Relaxed surfaces of SmZnAsO (P4/nmm)

Miller indices refer to the conventional cell with roughly a = 4.0 Å, c = 9.0 Å. A slab's termination, or an adsorbate's site, needn't be the most stable one. Unless it was free, the lattice is the bulk crystal's, which may come from another functional.

A (102) slab (8 As, 8 O, 8 Sm and 8 Zn atoms), relaxed in r2SCAN:
32
Lattice="3.9954 0 0 0 12.0134 0 0 0 25.9018" pbc="T T F"
O 0.999 3.955 7.816
Zn 0.999 10.014 7.996
As 0.999 7.505 8.061
Sm 2.997 4.799 8.538
Sm 0.999 1.82 8.613
As 2.997 11.269 8.567
Zn 2.997 8.574 9.125
O 2.997 2.671 9.301
Zn 0.999 7.383 10.608
O 0.999 1.387 10.804
As 0.999 4.879 11.156
Sm 0.999 11.182 11.441
Sm 2.997 2.227 11.597
As 2.997 8.564 11.72
O 2.997 0.024 12.215
Zn 2.997 6.082 12.204
Zn 0.999 4.657 13.698
O 0.999 10.715 13.687
As 0.999 2.175 14.181
Sm 0.999 8.512 14.305
Sm 2.997 11.57 14.461
As 2.997 5.86 14.746
O 2.997 9.352 15.098
Zn 2.997 3.356 15.294
O 0.999 8.068 16.601
Zn 0.999 2.165 16.776
Sm 2.997 8.919 17.289
As 0.999 11.484 17.335
Sm 0.999 5.94 17.363
As 2.997 3.234 17.841
Zn 2.997 0.725 17.905
O 2.997 6.784 18.086

A (103) slab (10 As, 10 O, 10 Sm and 10 Zn atoms), relaxed in r2SCAN with the first 13 atoms held:
40
Lattice="3.9954 0 0 0 14.9712 0 0 0 27.4965" pbc="T T F"
Sm 0.999 6.576 11.668
Sm 2.997 9.548 12.305
As 0.999 12.203 12.518
O 2.997 7.263 12.585
Zn 0.999 14.748 12.585
As 2.997 0.723 13.848
O 0.999 5.663 13.782
Zn 2.997 13.149 13.782
Sm 0.999 3.378 14.062
Sm 2.997 6.35 14.699
As 0.999 9.004 14.912
O 2.997 4.064 14.979
Zn 0.999 11.55 14.979
As 0.999 3.81 7.682
Zn 0.999 6.203 8.126
As 2.997 7.367 8.906
Zn 2.997 4.592 9.009
O 0.999 12.022 8.983
Sm 0.999 9.772 9.36
Sm 2.997 12.73 9.832
Zn 0.999 2.923 10.016
As 0.999 0.368 10.133
O 2.997 10.509 10.224
Zn 2.997 1.348 11.259
O 0.999 8.888 11.433
As 2.997 3.884 11.479
O 0.999 2.484 16.24
Zn 2.997 9.89 16.222
As 2.997 12.485 16.268
Sm 0.999 0.218 16.388
Sm 2.997 3.237 17.031
Zn 0.999 8.377 17.4
O 2.997 0.925 17.488
As 0.999 5.671 17.551
Zn 2.997 6.777 18.341
O 0.999 14.129 18.529
As 2.997 9.218 18.715
Sm 0.999 11.765 18.679
Sm 2.997 14.611 19.352
O 2.997 12.434 19.611

A (101) slab (6 As, 6 O, 6 Sm and 6 Zn atoms), relaxed in r2SCAN:
24
Lattice="3.9954 0 0 0 9.82 0 0 0 25.8687" pbc="T T F"
As 0.999 6.183 7.663
Zn 2.997 7.276 8.347
O 0.999 2.764 8.441
Sm 2.997 3.811 8.84
Sm 0.999 1.026 9.857
Zn 0.999 6.891 10.09
O 2.997 2.041 10.268
As 2.997 8.448 10.658
As 0.999 4.709 11.438
Zn 2.997 6.21 11.974
O 0.999 1.303 12.09
Sm 2.997 2.347 12.569
Sm 0.999 9.165 13.3
O 2.997 0.389 13.778
Zn 0.999 5.302 13.894
As 2.997 6.803 14.431
As 0.999 3.064 15.211
O 0.999 9.471 15.6
Zn 2.997 4.621 15.779
Sm 2.997 0.666 16.012
Sm 0.999 7.701 17.028
O 2.997 8.748 17.428
Zn 0.999 4.236 17.522
As 2.997 5.33 18.205
